Relaxed structures from a DFT study of S at the Σ19 (116)[1-10] symmetric tilt grain boundary in bcc Mo

They can include metastable forms and reference structures, such as a clean host or a free molecule. Learned potentials proposed many of the starting structures, and made any amorphous part.

A slab (Mo107), relaxed in r2SCAN with the first 14 atoms held:
107
Lattice="4.4559 6.867 0 -4.4559 6.867 0 0 0 39.98" pbc="T T F"
Mo -1.113 6.954 18.646
Mo 3.343 6.954 18.646
Mo 1.115 4.88 19.193
Mo 1.115 11.747 19.193
Mo -1.113 2.616 19.312
Mo -1.113 9.483 19.312
Mo 1.115 2.745 20.704
Mo -1.113 4.949 20.741
Mo 1.115 9.612 20.704
Mo -1.113 11.816 20.741
Mo -3.341 7.062 21.288
Mo 1.115 7.062 21.288
Mo -1.113 2.389 22.086
Mo -1.113 9.256 22.086
Mo -1.112 4.162 6.498
Mo -1.112 11.029 6.498
Mo 1.115 1.914 6.997
Mo 1.115 8.781 6.997
Mo -1.112 6.508 7.421
Mo 3.343 6.508 7.421
Mo 1.115 4.418 7.793
Mo 1.115 11.285 7.793
Mo -1.112 2.3 8.274
Mo -1.112 9.167 8.274
Mo -3.34 6.988 8.814
Mo 1.115 6.988 8.814
Mo -1.113 4.828 9.395
Mo -1.112 11.695 9.395
Mo 1.115 2.661 9.895
Mo 1.115 9.528 9.895
Mo -1.113 7.349 10.405
Mo 3.343 7.349 10.405
Mo -3.34 5.177 10.883
Mo 1.115 5.177 10.883
Mo -1.113 2.999 11.395
Mo -1.113 9.866 11.395
Mo -3.34 7.699 11.906
Mo 1.115 7.698 11.907
Mo -1.113 5.538 12.439
Mo 3.343 5.538 12.439
Mo 1.115 3.377 12.953
Mo 1.115 10.244 12.953
Mo -1.113 8.066 13.436
Mo 3.343 8.066 13.436
Mo -3.341 5.909 13.974
Mo 1.115 5.909 13.974
Mo -1.113 3.736 14.469
Mo -1.113 10.603 14.469
Mo -3.341 8.424 14.959
Mo 1.115 8.424 14.959
Mo -1.113 6.259 15.51
Mo 3.343 6.259 15.51
Mo 1.115 4.106 16.023
Mo 1.115 10.973 16.023
Mo -1.113 1.895 16.448
Mo -1.113 8.762 16.448
Mo -3.341 6.624 17.088
Mo 1.115 6.624 17.087
Mo -1.113 4.498 17.547
Mo -1.113 11.365 17.547
Mo 1.115 2.256 17.934
Mo 1.115 9.123 17.934
Mo 1.115 4.637 22.435
Mo 1.115 11.503 22.436
Mo -1.113 6.75 22.871
Mo 3.343 6.75 22.871
Mo 1.115 2.024 23.54
Mo 1.115 8.892 23.548
Mo -1.112 4.24 23.96
Mo -1.113 11.107 23.96
Mo -3.341 6.388 24.466
Mo 1.115 6.39 24.465
Mo -1.111 8.55 25.033
Mo 3.341 8.55 25.033
Mo 1.115 3.867 25.518
Mo 1.115 10.733 25.516
Mo -1.113 6.042 25.999
Mo 3.343 6.042 25.999
Mo -3.341 8.2 26.529
Mo 1.115 8.197 26.551
Mo -1.113 3.51 27.027
Mo -1.113 10.377 27.027
Mo 1.115 5.671 27.549
Mo -3.341 5.675 27.559
Mo -1.109 7.833 28.076
Mo 3.339 7.833 28.076
Mo 1.115 3.131 28.588
Mo 1.115 10.007 28.593
Mo -1.12 5.32 29.076
Mo 3.35 5.32 29.076
Mo -3.341 7.494 29.549
Mo 1.115 7.487 29.599
Mo -1.114 2.794 30.077
Mo -1.112 9.661 30.077
Mo 1.115 4.967 30.604
Mo 1.115 11.839 30.658
Mo -1.126 7.133 31.184
Mo 3.357 7.133 31.184
Mo 1.115 2.395 31.699
Mo 1.115 9.297 31.695
Mo -1.075 4.514 32.129
Mo -1.151 11.381 32.129
Mo 1.115 6.647 32.55
Mo -3.341 6.7 32.469
Mo -1.178 2.158 32.995
Mo -1.047 9.025 32.995
Mo 1.115 4.268 33.469

A slab (Mo107S), relaxed in r2SCAN with the first 14 atoms held:
108
Lattice="4.4559 6.867 0 -4.4559 6.867 0 0 0 39.98" pbc="T T F"
Mo -1.113 6.954 18.646
Mo 3.343 6.954 18.646
Mo 1.115 4.88 19.193
Mo 1.115 11.747 19.193
Mo -1.113 2.616 19.312
Mo -1.113 9.483 19.312
Mo 1.115 2.745 20.704
Mo -1.113 4.949 20.741
Mo 1.115 9.612 20.704
Mo -1.113 11.816 20.741
Mo -3.341 7.062 21.288
Mo 1.115 7.062 21.288
Mo -1.113 2.389 22.086
Mo -1.113 9.256 22.086
Mo -1.115 4.145 6.506
Mo -1.115 11.012 6.506
Mo 1.113 1.9 7.004
Mo 1.113 8.767 7.004
Mo -1.114 6.492 7.428
Mo 3.341 6.491 7.428
Mo 1.113 4.402 7.8
Mo 1.113 11.269 7.8
Mo -1.114 2.284 8.28
Mo -1.114 9.151 8.28
Mo -3.342 6.972 8.82
Mo 1.114 6.972 8.82
Mo -1.114 4.813 9.402
Mo -1.114 11.68 9.402
Mo 1.114 2.646 9.901
Mo 1.114 9.513 9.901
Mo -1.114 7.334 10.41
Mo 3.342 7.335 10.41
Mo -3.342 5.163 10.888
Mo 1.114 5.163 10.888
Mo -1.114 2.986 11.4
Mo -1.114 9.853 11.4
Mo -3.342 7.686 11.911
Mo 1.114 7.686 11.911
Mo -1.114 5.526 12.444
Mo 3.342 5.526 12.444
Mo 1.114 3.366 12.957
Mo 1.114 10.233 12.957
Mo -1.114 8.055 13.44
Mo 3.342 8.055 13.44
Mo -3.342 5.898 13.977
Mo 1.114 5.899 13.977
Mo -1.114 3.727 14.473
Mo -1.114 10.594 14.473
Mo -3.341 8.415 14.962
Mo 1.114 8.415 14.963
Mo -1.113 6.251 15.513
Mo 3.342 6.252 15.513
Mo 1.114 4.099 16.026
Mo 1.115 10.966 16.026
Mo -1.113 1.889 16.451
Mo -1.113 8.756 16.451
Mo -3.341 6.619 17.088
Mo 1.115 6.619 17.089
Mo -1.113 4.494 17.548
Mo -1.113 11.361 17.548
Mo 1.115 2.252 17.936
Mo 1.115 9.118 17.937
Mo 1.115 4.638 22.432
Mo 1.115 11.502 22.433
Mo -1.113 6.747 22.872
Mo 3.344 6.747 22.872
Mo 1.115 2.02 23.543
Mo 1.115 8.886 23.54
Mo -1.112 4.237 23.961
Mo -1.113 11.104 23.961
Mo -3.341 6.386 24.459
Mo 1.115 6.384 24.469
Mo -1.112 8.545 25.025
Mo 3.343 8.545 25.025
Mo 1.115 3.863 25.514
Mo 1.115 10.73 25.508
Mo -1.11 6.035 25.996
Mo 3.341 6.035 25.996
Mo -3.34 8.196 26.542
Mo 1.115 8.196 26.534
Mo -1.111 3.508 27.037
Mo -1.114 10.375 27.037
Mo -3.34 5.668 27.534
Mo 1.115 5.66 27.565
Mo -1.113 7.825 28.066
Mo 3.345 7.825 28.066
Mo 1.116 3.132 28.599
Mo 1.116 10.004 28.576
Mo -1.106 5.289 29.085
Mo 3.338 5.289 29.085
Mo -3.34 7.475 29.578
Mo 1.116 7.472 29.57
Mo -1.109 2.797 30.11
Mo -1.115 9.664 30.11
Mo 1.116 4.95 30.617
Mo 1.116 11.853 30.572
Mo -1.129 7.113 31.118
Mo 3.36 7.114 31.118
Mo 1.116 9.319 31.641
Mo 1.116 2.388 31.717
Mo -1.178 4.544 32.187
Mo -1.046 11.411 32.188
Mo -3.34 6.812 32.59
Mo 1.116 6.861 32.572
Mo -0.962 8.647 33.023
Mo 3.193 8.646 33.023
S 1.116 4.447 33.183
Mo 1.116 11.158 33.429

A slab (Mo108S), relaxed in r2SCAN with the first 14 atoms held:
109
Lattice="4.4559 6.867 0 -4.4559 6.867 0 0 0 39.98" pbc="T T F"
Mo -1.113 6.954 18.646
Mo 3.343 6.954 18.646
Mo 1.115 4.88 19.193
Mo 1.115 11.747 19.193
Mo -1.113 2.616 19.312
Mo -1.113 9.483 19.312
Mo 1.115 2.745 20.704
Mo -1.113 4.949 20.741
Mo 1.115 9.612 20.704
Mo -1.113 11.816 20.741
Mo -3.341 7.062 21.288
Mo 1.115 7.062 21.288
Mo -1.113 2.389 22.086
Mo -1.113 9.256 22.086
S 1.118 6.487 6.217
Mo -1.291 3.917 6.471
Mo -0.93 10.783 6.471
Mo 1.116 8.873 6.886
Mo 1.116 2.077 6.968
Mo -1.097 6.549 7.402
Mo 3.331 6.55 7.402
Mo 1.117 4.407 7.778
Mo 1.117 11.363 7.839
Mo -1.098 2.304 8.319
Mo -1.125 9.171 8.319
Mo -3.339 7.024 8.816
Mo 1.117 7 8.84
Mo -1.107 4.855 9.367
Mo -1.115 11.722 9.367
Mo 1.117 2.68 9.921
Mo 1.116 9.527 9.873
Mo -1.119 7.349 10.405
Mo 3.352 7.349 10.405
Mo -3.339 5.194 10.891
Mo 1.117 5.184 10.876
Mo -1.109 3.011 11.399
Mo -1.114 9.878 11.399
Mo -3.339 7.709 11.912
Mo 1.116 7.7 11.899
Mo -1.112 5.552 12.427
Mo 3.345 5.552 12.427
Mo 1.116 10.251 12.946
Mo 1.116 3.392 12.959
Mo -1.111 8.079 13.44
Mo 3.344 8.079 13.44
Mo -3.34 5.92 13.979
Mo 1.116 5.92 13.976
Mo -1.113 3.745 14.473
Mo -1.111 10.612 14.473
Mo -3.34 8.432 14.961
Mo 1.116 8.432 14.957
Mo -1.111 6.267 15.509
Mo 3.343 6.267 15.509
Mo 1.116 4.112 16.026
Mo 1.116 10.977 16.023
Mo -1.113 1.901 16.448
Mo -1.112 8.768 16.448
Mo -3.34 6.628 17.088
Mo 1.115 6.628 17.088
Mo -1.113 4.502 17.548
Mo -1.112 11.369 17.548
Mo 1.115 2.259 17.933
Mo 1.115 9.127 17.931
Mo 1.115 4.636 22.432
Mo 1.115 11.503 22.432
Mo -1.113 6.747 22.876
Mo 3.343 6.747 22.876
Mo 1.115 2.019 23.544
Mo 1.115 8.887 23.544
Mo -1.113 4.235 23.96
Mo -1.113 11.102 23.96
Mo -3.341 6.384 24.46
Mo 1.115 6.384 24.46
Mo -1.113 8.543 25.034
Mo 3.343 8.543 25.034
Mo 1.115 3.861 25.513
Mo 1.115 10.728 25.513
Mo -1.113 6.032 26.004
Mo 3.343 6.032 26.004
Mo -3.341 8.19 26.545
Mo 1.115 8.19 26.545
Mo -1.113 3.502 27.029
Mo -1.113 10.369 27.029
Mo -3.341 5.663 27.539
Mo 1.115 5.663 27.539
Mo -1.113 7.823 28.076
Mo 3.343 7.823 28.076
Mo 1.115 3.124 28.585
Mo 1.115 9.99 28.585
Mo -1.113 5.302 29.097
Mo 3.343 5.302 29.097
Mo -3.341 7.473 29.575
Mo 1.115 7.473 29.575
Mo -1.113 2.785 30.085
Mo -1.113 9.652 30.085
Mo 1.115 4.952 30.584
Mo 1.115 11.819 30.584
Mo -1.113 7.111 31.167
Mo 3.342 7.111 31.167
Mo 1.114 2.423 31.706
Mo 1.115 9.29 31.706
Mo -1.113 4.543 32.185
Mo -1.113 11.41 32.185
Mo -3.341 6.631 32.557
Mo 1.115 6.631 32.557
Mo -1.113 2.049 32.983
Mo -1.113 8.915 32.983
Mo 1.115 4.285 33.48
Mo 1.114 11.152 33.48
